Relaxed structures from a DFT study of an O vacancy in amorphous In-Ga-Zn oxide (In:Ga:Zn = 1:1:4)

They can include metastable forms and reference structures, such as a clean host or a free molecule. Learned potentials proposed many of the starting structures, and made any amorphous part.

A periodic cell (Ga12In12O83Zn48, charge +2), relaxed in r2SCAN:
155
Lattice="12.4919 0 0 0 12.4919 0 0 0 12.4919" pbc="T T T"
Ga 2.52 2.063 0.217
O 3.081 4.701 0.15
O 1.931 0.329 0.313
O 6.464 4.398 0.319
O 9.712 5.884 0.289
Zn 5.506 10.843 0.292
O 5.809 0.341 0.388
In 7.521 6.189 0.373
O 5.443 7.467 0.422
Zn 3.801 6.565 0.458
O 11.287 0.821 0.742
O 8.422 2.087 0.753
O 9.703 8.962 0.874
O 8.474 11.704 1.027
Zn 11.738 9.527 1.31
Zn 2.787 11.352 1.416
Zn 0.353 0.22 1.635
Ga 7.35 3.311 1.553
O 0.894 10.815 1.827
O 3.276 2.473 1.86
O 0.332 6.972 1.906
In 9.633 0.789 1.967
Ga 3.103 4.293 1.986
Zn 10.212 5.263 2.045
Zn 5.183 1.063 2.122
O 7.398 7.326 2.13
O 5.719 10.251 2.131
Zn 5.633 8.303 2.152
O 3.81 6.01 2.393
Ga 8.962 8.283 2.431
O 8.361 4.491 2.567
Zn 7.48 11.09 2.558
O 6.024 2.681 2.658
O 3.68 12.433 2.781
O 0.719 1.475 3.149
O 9.86 6.871 3.104
O 1.713 4.532 3.177
In 1.934 6.751 3.185
O 11.613 9.241 3.232
O 10.724 11.948 3.151
Zn 0.178 3.309 3.481
Zn 11.64 7.3 3.513
O 2.187 8.812 3.533
O 8.455 9.69 3.515
Ga 0.811 9.994 3.501
Zn 2.673 1.455 3.647
O 11.058 4.325 3.552
O 9 1.74 3.734
Zn 7.7 5.977 3.661
Zn 4.938 11.248 3.682
O 6.577 12.445 3.667
Zn 9.28 3.572 4.138
O 5.14 8.246 4.071
Zn 10.209 10.394 4.104
Zn 12.054 0.293 4.218
Zn 4.76 6.342 4.217
Ga 5.743 3.336 4.365
O 6.108 5.1 4.499
O 3.948 2.951 4.713
Zn 6.917 8.87 4.729
Ga 7.687 0.931 4.776
O 0.616 11.151 4.877
O 2.932 6.352 5.013
O 7.851 7.29 5.029
Zn 3.506 8.919 4.955
Zn 2.45 4.299 5.127
O 3.97 10.832 5.343
O 6.901 2.448 5.515
O 0.488 3.693 5.511
O 11.836 7.03 5.45
O 2.277 1.074 5.649
In 11.337 5.003 5.82
O 9.251 4.583 5.869
O 6.843 10.33 5.905
Zn 2.229 11.646 5.871
O 11.634 0.812 6.007
O 10.412 9.974 6.037
O 8.654 0.11 6.144
Zn 3.908 1.824 6.349
Zn 0.688 1.955 6.369
Ga 10.993 8.26 6.583
Ga 5.347 11.052 6.591
In 8.026 6.308 6.741
O 2.739 8.531 6.674
Zn 8.572 10.7 6.697
Zn 11.856 11.241 6.709
O 5.198 0.363 6.869
Ga 2.83 6.664 6.914
Ga 10.084 0.883 7.016
Zn 7.955 3.26 7.015
O 2.812 4.719 7.017
O 9.685 7.386 7.497
O 1.172 11.272 7.537
O 6.866 4.809 7.657
O 9.789 2.499 7.837
Zn 4.84 4.559 7.886
O 4.434 6.559 7.863
O 11.989 4.981 7.959
O 4.385 2.607 8.135
Zn 1.351 4.225 8.124
O 12.045 8.624 8.109
In 1.553 9.241 8.195
O 5.042 10.224 8.239
O 10.734 12.104 8.197
O 0.649 2.215 8.346
Zn 5.318 8.243 8.333
Ga 5.739 1.298 8.364
O 7.148 7.483 8.427
O 7.267 2.152 8.551
Zn 11.429 3.199 8.629
O 8.193 10.333 8.593
O 1.737 7.014 8.662
Zn 0.804 0.255 8.802
Zn 3.724 11.405 9.119
In 12.13 6.728 9.2
In 8.918 8.386 9.285
Zn 9.464 11.601 9.541
O 2.665 0.481 9.637
Zn 2.995 2.461 9.59
Zn 6.593 10.826 9.563
In 7.048 5.664 9.652
O 5.493 12.472 9.695
O 2.354 4.344 9.8
In 8.81 2.436 9.899
In 3.384 6.322 9.89
O 2.287 10.183 9.918
O 5.108 5.046 10.135
O 10.307 7.066 10.19
O 4.538 8.146 10.16
O 8.577 4.446 10.305
O 10.849 3.017 10.498
O 0.013 12.131 10.604
O 8.74 0.513 10.662
O 9.864 9.994 10.659
Zn 11.739 10.389 10.933
Zn 10.3 5.038 11.076
O 7.639 7.232 11.053
O 12.385 5.787 11.176
Zn 1.978 11.782 11.155
Zn 4.861 0.724 11.301
Zn 6.064 8.361 11.308
Zn 3.175 9.067 11.274
O 3.902 2.334 11.447
Zn 1.325 4.535 11.447
O 6.806 10.188 11.435
In 11.892 1.525 11.46
O 2.465 7.302 11.736
Zn 4.851 4.045 11.78
Zn 10.369 7.688 12.021
O 12.152 8.861 12.045
O 0.966 2.766 12.056
Zn 8.701 10.27 12.226
Zn 7.684 0.554 12.271
O 3.616 10.661 12.289
Zn 0.646 7.159 12.462

A periodic cell (Ga12In12O83Zn48, charge +2), relaxed in HSE06:
155
Lattice="12.4919 0 0 0 12.4919 0 0 0 12.4919" pbc="T T T"
Ga 2.521 2.076 0.216
O 3.085 4.71 0.152
O 1.93 0.346 0.315
O 6.479 4.396 0.321
O 9.699 5.874 0.286
Zn 5.502 10.845 0.288
O 5.812 0.338 0.37
In 7.516 6.183 0.38
O 5.436 7.473 0.435
Zn 3.793 6.577 0.463
O 11.287 0.841 0.744
O 8.426 2.082 0.776
O 9.688 8.951 0.87
O 8.483 11.705 1.03
Zn 11.724 9.536 1.311
Zn 2.783 11.367 1.409
Zn 0.354 0.237 1.638
Ga 7.354 3.309 1.56
O 0.895 10.827 1.832
O 3.257 2.494 1.857
O 0.35 6.969 1.919
In 9.642 0.785 1.967
Ga 3.085 4.307 1.982
Zn 5.206 1.047 2.112
Zn 10.194 5.259 2.05
O 7.396 7.313 2.127
O 5.719 10.256 2.128
Zn 5.638 8.311 2.159
O 3.787 6.021 2.392
Ga 8.954 8.272 2.424
O 6.022 2.674 2.648
O 8.359 4.481 2.58
Zn 7.483 11.082 2.556
O 3.689 12.442 2.774
O 9.859 6.873 3.096
O 0.711 1.477 3.162
O 1.714 4.543 3.186
In 1.938 6.756 3.195
O 11.618 9.24 3.226
O 10.723 11.948 3.15
Zn 0.184 3.321 3.488
Zn 11.633 7.302 3.508
O 2.175 8.809 3.543
O 8.457 9.677 3.508
Ga 0.809 9.996 3.494
Zn 2.672 1.458 3.642
O 11.059 4.325 3.557
O 9.013 1.731 3.731
Zn 7.682 5.969 3.664
Zn 4.94 11.26 3.683
O 6.588 12.442 3.665
Zn 9.294 3.565 4.14
O 5.142 8.249 4.078
Zn 10.212 10.385 4.098
Zn 12.053 0.283 4.225
Zn 4.748 6.348 4.216
Ga 5.736 3.329 4.35
O 6.084 5.09 4.469
O 3.949 2.949 4.718
Zn 6.926 8.859 4.741
Ga 7.694 0.935 4.765
O 0.618 11.144 4.873
O 2.926 6.36 5.018
O 7.832 7.265 5.045
Zn 3.499 8.92 4.959
Zn 2.453 4.305 5.131
O 3.976 10.83 5.346
O 11.82 7.021 5.45
O 6.906 2.452 5.492
O 0.481 3.702 5.523
O 2.28 1.072 5.653
In 11.34 5.004 5.823
O 9.268 4.587 5.878
O 6.846 10.321 5.916
Zn 2.221 11.648 5.868
O 11.635 0.805 6.014
O 10.42 9.965 6.033
O 8.653 0.115 6.133
Zn 3.916 1.814 6.345
Zn 0.687 1.956 6.362
Ga 10.999 8.258 6.583
Ga 5.352 11.045 6.592
O 2.732 8.527 6.681
Zn 8.575 10.709 6.709
Zn 11.851 11.242 6.718
In 8.046 6.307 6.754
O 5.202 0.354 6.873
Ga 2.832 6.666 6.92
Ga 10.081 0.879 7.009
Zn 7.944 3.264 7.007
O 2.811 4.73 7.018
O 9.678 7.408 7.492
O 1.169 11.264 7.54
O 6.875 4.823 7.656
O 9.796 2.489 7.833
Zn 4.843 4.564 7.893
O 4.43 6.562 7.87
O 11.986 4.986 7.968
O 4.394 2.604 8.134
Zn 1.352 4.237 8.124
O 12.06 8.602 8.103
In 1.551 9.236 8.19
O 5.046 10.221 8.237
O 10.695 12.086 8.181
O 0.66 2.217 8.339
Zn 5.332 8.234 8.346
Ga 5.744 1.294 8.358
O 7.164 7.471 8.446
O 7.268 2.151 8.536
Zn 11.435 3.191 8.628
O 8.188 10.32 8.602
O 1.739 7.013 8.669
Zn 0.838 0.259 8.807
Zn 3.729 11.395 9.126
In 12.136 6.723 9.206
In 8.925 8.388 9.275
Zn 9.447 11.602 9.546
Zn 3.013 2.471 9.594
Zn 6.588 10.822 9.571
O 2.682 0.479 9.653
In 7.054 5.655 9.654
O 5.498 12.477 9.69
O 2.363 4.357 9.797
In 8.816 2.43 9.869
In 3.387 6.329 9.885
O 2.28 10.179 9.903
O 5.115 5.062 10.138
O 10.308 7.076 10.177
O 4.54 8.142 10.165
O 8.579 4.43 10.277
O 10.846 2.993 10.493
O 8.712 0.526 10.645
O 0.011 12.145 10.606
O 9.862 10 10.659
Zn 11.733 10.392 10.929
Zn 10.28 5.035 11.074
O 7.632 7.199 11.065
O 12.385 5.8 11.175
Zn 1.975 11.789 11.159
Zn 4.855 0.729 11.292
Zn 6.068 8.338 11.314
Zn 3.172 9.071 11.26
Zn 1.325 4.54 11.436
O 6.798 10.171 11.437
In 11.898 1.532 11.469
O 3.905 2.34 11.453
O 2.467 7.305 11.731
Zn 4.854 4.056 11.782
O 0.969 2.769 12.046
Zn 10.362 7.68 12.015
O 12.145 8.868 12.055
Zn 8.692 10.263 12.227
Zn 7.697 0.561 12.281
O 3.609 10.671 12.278
Zn 0.651 7.173 12.467

A periodic cell (Ga12In12O83Zn48), relaxed in r2SCAN:
155
Lattice="12.4919 0 0 0 12.4919 0 0 0 12.4919" pbc="T T T"
Ga 2.505 2.086 0.088
Zn 0.573 7.047 0.105
O 1.951 0.326 0.233
O 2.895 4.66 0.171
Zn 5.417 10.822 0.252
O 5.642 0.264 0.395
O 9.636 6.042 0.352
In 7.42 6.305 0.42
Zn 3.84 6.414 0.398
O 5.404 7.492 0.417
O 6.398 4.525 0.473
O 11.289 0.789 0.769
O 8.531 2.13 0.821
O 9.615 9.055 0.976
O 8.381 11.755 1.097
Zn 2.768 11.341 1.343
Zn 11.581 9.712 1.404
Ga 7.363 3.341 1.53
Zn 0.434 0.26 1.555
O 3.274 2.415 1.779
O 0.866 10.814 1.83
Zn 4.951 1.185 1.945
Ga 3.076 4.235 1.948
In 9.643 0.731 2
Zn 10.188 5.296 2.046
O 0.23 6.704 2.025
O 5.684 10.232 2.109
Zn 5.57 8.3 2.184
O 7.321 7.291 2.28
O 3.802 5.946 2.375
Ga 8.887 8.265 2.464
O 6.082 2.573 2.635
O 8.382 4.469 2.574
Zn 7.46 11.009 2.62
O 3.611 12.416 2.753
O 0.721 1.439 3.14
O 10.715 11.746 3.068
O 1.76 4.407 3.231
In 1.918 6.64 3.199
O 9.711 6.86 3.28
O 11.633 9.124 3.296
O 2.23 8.712 3.443
Zn 0.16 3.279 3.498
O 11.053 4.288 3.481
Ga 0.848 9.887 3.46
Zn 11.578 7.179 3.605
Zn 4.923 11.294 3.622
Zn 2.651 1.413 3.676
O 8.39 9.581 3.67
O 9.08 1.625 3.814
O 6.627 12.291 3.836
Zn 7.881 5.907 3.866
Zn 9.319 3.481 4.05
Zn 12.089 0.126 4.082
O 5.164 8.197 4.127
Zn 4.763 6.283 4.162
Zn 10.203 10.282 4.169
Ga 5.781 3.299 4.314
O 6.155 5.079 4.435
O 3.985 2.908 4.689
Ga 7.692 0.893 4.829
O 0.685 11.062 4.825
Zn 6.966 8.608 4.894
Zn 3.489 8.872 4.949
O 2.958 6.28 5.006
Zn 2.446 4.235 5.154
O 3.957 10.799 5.261
O 6.916 2.445 5.508
O 0.429 3.661 5.527
O 11.719 6.892 5.535
O 9.064 4.811 5.56
O 2.307 1.05 5.683
O 11.691 0.659 5.866
In 11.173 4.834 5.937
Zn 2.236 11.604 5.878
O 10.432 9.948 6.094
O 6.828 10.12 6.079
O 8.699 0.063 6.165
Zn 3.97 1.795 6.336
Zn 0.647 1.9 6.332
In 7.691 6.7 6.549
Ga 5.318 10.985 6.538
Ga 10.947 8.188 6.636
O 2.509 8.452 6.563
Zn 11.874 11.23 6.653
O 5.262 0.327 6.836
Zn 8.546 10.698 6.765
Ga 10.142 0.98 6.859
Zn 8.092 3.48 6.873
Ga 2.774 6.624 6.908
O 2.773 4.679 7.036
O 10.103 2.804 7.087
O 9.492 7.463 7.463
O 1.162 11.228 7.535
O 6.914 4.957 7.592
Zn 4.902 4.619 7.883
O 4.385 6.6 7.851
O 11.915 4.947 8.039
O 4.571 10.193 8.044
O 4.559 2.621 8.092
Zn 1.275 4.155 8.117
O 12.009 8.556 8.126
Ga 6.012 1.378 8.201
In 1.536 9.22 8.213
O 10.88 12.363 8.189
O 7.662 2.077 8.277
O 0.582 2.203 8.303
Zn 5.184 8.359 8.389
O 7.027 7.657 8.483
Zn 11.277 3.116 8.627
O 1.725 6.986 8.689
O 8.373 10.447 8.686
Zn 0.634 0.239 8.773
Zn 3.92 11.722 8.902
In 12.134 6.699 9.24
In 8.888 8.475 9.302
O 5.64 0.053 9.525
O 2.635 0.432 9.524
Zn 3.066 2.455 9.516
In 7.112 5.783 9.583
Zn 9.855 11.632 9.609
O 2.326 4.316 9.773
In 3.363 6.268 9.905
Zn 7.16 11.384 9.923
O 5.171 5.085 10.071
In 8.467 2.419 10.201
O 8.627 4.537 10.242
O 10.293 7.175 10.206
O 4.38 8.185 10.198
O 1.52 9.901 10.213
O 10.589 2.666 10.354
O 12.467 12.136 10.587
O 8.545 0.229 10.663
O 10.071 10.03 10.765
Zn 12.088 10.124 10.868
Zn 10.198 5.257 11.079
O 7.59 7.304 11.069
Zn 1.998 11.753 11.055
Zn 5.18 0.977 11.159
O 6.635 2.303 11.159
O 12.265 5.709 11.196
O 3.852 2.352 11.343
Zn 5.982 8.441 11.262
Zn 2.918 8.981 11.306
In 11.824 1.455 11.437
Zn 1.289 4.515 11.439
Zn 5.353 3.76 11.489
O 6.843 10.205 11.488
O 2.378 7.173 11.786
O 0.881 2.723 11.998
Zn 10.331 7.835 12.056
Zn 8.764 10.421 12.227
O 3.52 10.572 12.216
O 12.11 8.747 12.296
Zn 7.546 0.701 12.395

A periodic cell (Ga12In12O83Zn48), relaxed in HSE06:
155
Lattice="12.4919 0 0 0 12.4919 0 0 0 12.4919" pbc="T T T"
Ga 2.501 2.096 0.081
Zn 0.584 7.057 0.105
O 1.947 0.339 0.238
O 2.865 4.671 0.182
O 9.616 6.057 0.341
Zn 5.413 10.834 0.256
O 5.649 0.274 0.39
In 7.407 6.309 0.427
Zn 3.83 6.421 0.406
O 5.402 7.491 0.426
O 6.416 4.524 0.469
O 11.286 0.809 0.774
O 8.527 2.125 0.843
O 9.612 9.057 0.977
O 8.39 11.758 1.106
Zn 2.757 11.35 1.342
Zn 11.586 9.695 1.405
Ga 7.361 3.339 1.538
Zn 0.428 0.268 1.556
O 3.265 2.429 1.768
O 0.863 10.818 1.836
Zn 4.939 1.202 1.928
Ga 3.058 4.241 1.947
In 9.647 0.729 2.001
Zn 10.164 5.289 2.023
O 0.269 6.726 2.038
O 5.683 10.242 2.11
Zn 5.579 8.313 2.187
O 7.325 7.293 2.273
O 3.797 5.941 2.376
Ga 8.889 8.26 2.458
O 6.074 2.578 2.635
O 8.374 4.466 2.578
Zn 7.459 11.013 2.624
O 3.616 12.428 2.749
O 0.716 1.439 3.146
O 10.716 11.761 3.078
O 1.765 4.417 3.241
In 1.941 6.651 3.203
O 9.714 6.856 3.26
O 11.636 9.122 3.293
O 11.053 4.274 3.417
Zn 0.162 3.291 3.487
O 2.221 8.716 3.457
Ga 0.843 9.889 3.46
Zn 11.574 7.173 3.595
Zn 4.926 11.314 3.624
Zn 2.643 1.41 3.676
O 8.397 9.576 3.659
O 9.079 1.623 3.804
Zn 7.881 5.901 3.864
O 6.638 12.283 3.855
Zn 9.347 3.479 4.033
Zn 12.091 0.127 4.098
O 5.164 8.194 4.128
Zn 4.77 6.283 4.163
Zn 10.208 10.28 4.161
Ga 5.782 3.295 4.315
O 6.153 5.07 4.436
O 3.987 2.91 4.695
Ga 7.704 0.896 4.827
O 0.686 11.058 4.824
Zn 6.967 8.615 4.888
O 2.964 6.293 5.006
Zn 3.485 8.871 4.955
Zn 2.441 4.245 5.152
O 3.959 10.799 5.261
O 6.913 2.436 5.504
O 0.395 3.666 5.52
O 11.706 6.887 5.531
O 9.1 4.788 5.563
O 2.303 1.054 5.686
O 11.691 0.653 5.88
Zn 2.229 11.608 5.876
In 11.178 4.845 5.957
O 10.438 9.941 6.089
O 6.828 10.118 6.084
O 8.701 0.064 6.165
Zn 3.97 1.794 6.332
Zn 0.638 1.909 6.328
Ga 5.317 10.976 6.535
In 7.694 6.697 6.559
Ga 10.945 8.185 6.629
O 2.521 8.446 6.585
Zn 11.872 11.229 6.664
Zn 8.544 10.701 6.77
O 5.232 0.312 6.865
Ga 10.143 0.965 6.869
Zn 8.097 3.471 6.872
Ga 2.773 6.619 6.913
O 2.732 4.694 7.025
O 10.094 2.777 7.109
O 9.487 7.477 7.454
O 1.164 11.214 7.537
O 6.934 4.961 7.6
Zn 4.928 4.621 7.906
O 4.378 6.584 7.859
O 4.586 10.187 8.044
O 4.559 2.627 8.091
Zn 1.265 4.163 8.129
O 11.902 4.949 8.052
O 12.017 8.531 8.114
Ga 6.002 1.378 8.204
In 1.525 9.211 8.209
O 10.869 12.337 8.187
O 7.644 2.075 8.282
O 0.59 2.202 8.298
Zn 5.187 8.346 8.392
O 7.036 7.642 8.494
Zn 11.278 3.1 8.629
O 1.721 6.985 8.699
O 8.369 10.432 8.693
Zn 0.656 0.234 8.78
Zn 3.945 11.734 8.887
In 12.136 6.696 9.243
In 8.889 8.47 9.281
O 5.646 0.061 9.533
O 2.646 0.425 9.529
Zn 3.072 2.459 9.521
In 7.125 5.774 9.588
Zn 9.841 11.626 9.614
O 2.333 4.327 9.773
In 3.363 6.271 9.899
Zn 7.156 11.375 9.933
O 5.18 5.096 10.071
In 8.467 2.41 10.184
O 8.639 4.524 10.214
O 10.291 7.189 10.188
O 4.386 8.172 10.197
O 1.52 9.898 10.198
O 10.578 2.605 10.339
O 12.474 12.145 10.593
O 8.532 0.222 10.662
O 10.072 10.03 10.77
Zn 12.092 10.128 10.866
Zn 10.171 5.29 11.075
O 7.583 7.276 11.075
Zn 2.003 11.76 11.059
Zn 5.193 0.997 11.163
O 6.653 2.31 11.155
O 12.261 5.723 11.189
O 3.855 2.361 11.347
Zn 5.987 8.423 11.266
Zn 2.923 8.987 11.286
In 11.824 1.449 11.445
Zn 1.28 4.515 11.43
Zn 5.375 3.765 11.48
O 6.833 10.195 11.495
O 2.389 7.178 11.78
O 0.88 2.716 11.974
Zn 10.321 7.857 12.038
Zn 8.755 10.42 12.232
O 3.514 10.578 12.216
O 12.108 8.747 12.293
Zn 7.559 0.705 12.402

A periodic cell (Ga12In12O83Zn48), relaxed in r2SCAN:
155
Lattice="12.4919 0 0 0 12.4919 0 0 0 12.4919" pbc="T T T"
Ga 2.506 2.07 0.088
O 2.876 4.688 0.142
O 1.95 0.321 0.248
O 9.633 5.921 0.317
Zn 5.435 10.857 0.26
O 5.668 0.292 0.415
In 7.443 6.313 0.368
Zn 3.847 6.415 0.409
O 5.414 7.489 0.394
O 6.391 4.55 0.502
O 11.292 0.894 0.8
O 8.538 2.189 0.86
O 9.639 9.071 0.977
O 8.42 11.821 1.072
Zn 11.544 9.763 1.437
Zn 2.748 11.314 1.355
Zn 0.422 0.284 1.556
Ga 7.333 3.356 1.568
O 3.278 2.447 1.752
O 0.821 10.839 1.794
Zn 4.912 1.208 1.935
Ga 2.986 4.267 1.928
In 9.656 0.79 2.035
Zn 10.109 5.237 2.094
Zn 5.579 8.314 2.15
O 5.701 10.249 2.104
O 7.386 7.343 2.18
O 3.651 5.999 2.364
Ga 8.956 8.273 2.524
Zn 7.467 11.08 2.561
O 6.068 2.56 2.659
O 8.306 4.49 2.67
O 3.591 12.427 2.745
O 10.007 6.913 3.045
O 10.729 11.774 3.055
O 0.723 1.421 3.158
O 1.7 4.327 3.216
In 1.709 6.717 3.183
O 2.346 8.86 3.309
O 11.673 9.159 3.319
Ga 0.89 9.92 3.438
Zn 0.106 3.235 3.525
O 10.983 4.224 3.552
O 8.433 9.695 3.587
Zn 4.902 11.305 3.604
Zn 2.645 1.433 3.691
Zn 7.572 5.947 3.716
Zn 11.752 7.21 3.684
O 9.05 1.642 3.854
O 6.619 12.257 3.871
Zn 12.105 0.114 4.101
Zn 4.63 6.303 4.12
O 5.138 8.197 4.076
Zn 9.218 3.507 4.162
Zn 10.225 10.315 4.176
Ga 5.722 3.265 4.337
O 5.979 5.056 4.475
O 3.936 2.848 4.692
Zn 6.874 8.886 4.737
O 0.684 11.049 4.843
Ga 7.676 0.87 4.853
Zn 3.465 8.894 4.894
O 2.855 6.304 4.977
O 7.875 7.315 4.991
Zn 2.414 4.252 5.103
O 3.964 10.812 5.256
O 6.898 2.433 5.516
O 0.431 3.637 5.559
O 11.664 6.906 5.626
O 2.274 1.023 5.709
O 9.095 4.729 5.767
O 11.68 0.626 5.884
In 11.21 4.84 5.918
Zn 2.24 11.584 5.886
O 10.394 9.954 6.11
O 8.683 0.023 6.182
O 6.795 10.094 6.19
Zn 3.921 1.774 6.362
Zn 0.628 1.87 6.358
O 2.518 8.48 6.535
Ga 5.282 10.993 6.559
In 7.959 6.395 6.747
Ga 10.918 8.227 6.666
Zn 11.892 11.197 6.664
Zn 8.529 10.674 6.819
O 5.237 0.324 6.851
Ga 10.137 0.906 6.892
Zn 8.089 3.341 6.945
Ga 2.762 6.641 6.86
O 2.809 4.665 6.99
O 10.074 2.696 7.197
O 6.845 4.819 7.637
O 9.606 7.391 7.625
O 1.176 11.217 7.553
Zn 4.83 4.59 7.772
O 4.38 6.599 7.817
O 11.924 4.908 8.019
O 4.528 10.176 8.049
O 4.529 2.598 8.105
Zn 1.295 4.143 8.07
O 12.011 8.616 8.143
Ga 5.964 1.352 8.232
In 1.558 9.216 8.209
O 10.897 12.295 8.208
O 7.634 1.978 8.314
O 0.589 2.183 8.332
Zn 5.245 8.351 8.314
O 7.063 7.574 8.412
Zn 11.294 3.092 8.647
O 1.707 6.977 8.632
O 8.366 10.401 8.741
Zn 0.629 0.215 8.79
Zn 3.902 11.693 8.939
In 12.061 6.697 9.12
In 8.876 8.436 9.39
O 2.624 0.412 9.547
Zn 3.043 2.433 9.518
O 5.623 0.025 9.559
In 7.022 5.757 9.6
Zn 9.864 11.609 9.636
O 2.353 4.309 9.713
In 3.385 6.279 9.833
Zn 7.18 11.404 9.954
O 5.132 5.1 10.146
O 4.463 8.204 10.129
In 8.464 2.432 10.193
O 8.599 4.55 10.161
O 1.512 9.875 10.238
O 10.329 7.166 10.283
O 10.59 2.77 10.415
O 12.452 12.138 10.616
O 8.573 0.256 10.666
O 10.097 10.031 10.794
Zn 12.082 10.106 10.874
Zn 10.195 5.195 11.033
O 7.6 7.329 11.025
O 12.332 5.694 11.087
Zn 1.974 11.755 11.079
Zn 5.19 0.985 11.178
O 6.641 2.324 11.182
Zn 3.052 9.044 11.224
O 3.85 2.348 11.341
Zn 5.997 8.476 11.268
In 11.808 1.473 11.438
Zn 1.329 4.475 11.371
Zn 5.319 3.76 11.538
O 6.872 10.221 11.518
O 2.508 7.214 11.669
O 0.899 2.711 11.96
Zn 0.669 7.193 12.048
Zn 10.327 7.758 12.155
O 3.547 10.606 12.208
Zn 8.793 10.431 12.257
Zn 7.57 0.757 12.405
O 12.111 8.711 12.353

A periodic cell (Ga12In12O83Zn48), relaxed in HSE06:
155
Lattice="12.4919 0 0 0 12.4919 0 0 0 12.4919" pbc="T T T"
Ga 2.502 2.083 0.08
O 2.822 4.71 0.159
O 1.948 0.337 0.255
O 9.614 5.945 0.311
Zn 5.431 10.868 0.264
O 5.672 0.3 0.408
In 7.432 6.319 0.372
Zn 3.824 6.429 0.423
O 5.41 7.483 0.405
O 6.418 4.548 0.494
O 11.29 0.905 0.802
O 8.537 2.181 0.874
O 9.639 9.077 0.971
O 8.426 11.82 1.085
Zn 11.559 9.739 1.432
Zn 2.742 11.328 1.354
Zn 0.418 0.293 1.562
Ga 7.343 3.356 1.573
O 3.273 2.466 1.736
O 0.822 10.847 1.802
Zn 4.903 1.227 1.916
Ga 2.964 4.275 1.929
In 9.659 0.786 2.034
Zn 10.1 5.246 2.087
O 5.697 10.259 2.107
O 7.388 7.344 2.174
Zn 5.583 8.327 2.153
O 3.634 5.999 2.369
Ga 8.956 8.271 2.507
Zn 7.466 11.076 2.571
O 6.067 2.566 2.65
O 8.311 4.489 2.672
O 3.597 12.443 2.742
O 10.013 6.924 3.026
O 10.725 11.795 3.074
O 0.717 1.423 3.167
O 1.708 4.317 3.234
In 1.715 6.727 3.2
O 2.341 8.867 3.324
O 11.678 9.165 3.313
Ga 0.888 9.926 3.439
Zn 0.109 3.246 3.529
O 10.988 4.233 3.539
O 8.439 9.681 3.579
Zn 4.907 11.33 3.608
Zn 2.639 1.435 3.694
Zn 7.556 5.944 3.706
Zn 11.748 7.213 3.684
O 9.053 1.647 3.841
O 6.632 12.259 3.88
Zn 12.107 0.116 4.118
Zn 4.624 6.306 4.119
O 5.142 8.195 4.079
Zn 9.24 3.513 4.157
Zn 10.227 10.312 4.166
Ga 5.723 3.259 4.329
O 5.966 5.047 4.45
O 3.944 2.842 4.697
Zn 6.886 8.869 4.744
Ga 7.691 0.876 4.845
O 0.684 11.048 4.843
Zn 3.466 8.898 4.9
O 2.858 6.313 4.988
O 7.861 7.287 5.003
Zn 2.415 4.259 5.111
O 3.969 10.816 5.257
O 6.902 2.43 5.503
O 0.413 3.643 5.567
O 11.652 6.907 5.627
O 2.274 1.025 5.714
O 9.125 4.72 5.783
O 11.682 0.624 5.901
In 11.222 4.856 5.922
Zn 2.234 11.587 5.885
O 10.401 9.947 6.105
O 8.685 0.025 6.178
O 6.802 10.103 6.173
Zn 3.928 1.767 6.357
Zn 0.625 1.874 6.358
O 2.539 8.478 6.56
Ga 5.288 10.984 6.556
In 7.977 6.378 6.749
Ga 10.914 8.227 6.666
Zn 11.889 11.199 6.674
Zn 8.529 10.678 6.822
O 5.217 0.31 6.877
Ga 10.136 0.892 6.9
Zn 8.089 3.329 6.946
Ga 2.768 6.639 6.872
O 2.799 4.672 6.992
O 10.059 2.67 7.215
O 6.857 4.822 7.634
O 9.591 7.408 7.612
O 1.177 11.205 7.555
Zn 4.834 4.589 7.788
O 4.377 6.586 7.831
O 11.917 4.911 8.026
O 4.528 2.596 8.106
Zn 1.292 4.151 8.076
O 12.017 8.588 8.135
O 4.56 10.173 8.051
Ga 5.955 1.348 8.238
In 1.543 9.206 8.203
O 10.88 12.269 8.206
O 7.617 1.974 8.318
O 0.6 2.183 8.329
Zn 5.249 8.336 8.32
O 7.072 7.551 8.418
Zn 11.296 3.077 8.641
O 1.708 6.972 8.636
O 8.354 10.381 8.744
Zn 0.659 0.211 8.798
Zn 3.927 11.697 8.93
In 12.069 6.69 9.12
In 8.865 8.428 9.373
Zn 3.048 2.437 9.525
O 5.626 0.032 9.569
O 2.638 0.404 9.555
In 7.03 5.744 9.594
Zn 9.844 11.598 9.637
O 2.358 4.321 9.715
In 3.386 6.282 9.835
Zn 7.168 11.388 9.963
O 8.604 4.534 10.137
O 5.141 5.109 10.14
O 4.466 8.196 10.132
In 8.467 2.415 10.176
O 1.515 9.872 10.218
O 10.325 7.178 10.259
O 10.576 2.693 10.389
O 12.462 12.144 10.619
O 8.553 0.239 10.666
O 10.098 10.029 10.796
Zn 12.086 10.112 10.866
Zn 10.151 5.245 11.027
O 7.597 7.303 11.024
O 12.326 5.713 11.079
Zn 1.981 11.763 11.087
Zn 5.199 1.006 11.18
O 6.66 2.327 11.174
Zn 3.053 9.052 11.206
O 3.854 2.363 11.346
Zn 6 8.454 11.274
In 11.807 1.462 11.444
Zn 1.311 4.473 11.361
Zn 5.352 3.763 11.522
O 6.86 10.207 11.526
O 2.513 7.221 11.66
O 0.897 2.699 11.931
Zn 0.678 7.193 12.047
Zn 10.321 7.784 12.131
O 3.54 10.611 12.208
O 12.116 8.71 12.343
Zn 8.784 10.435 12.258
Zn 7.58 0.755 12.413
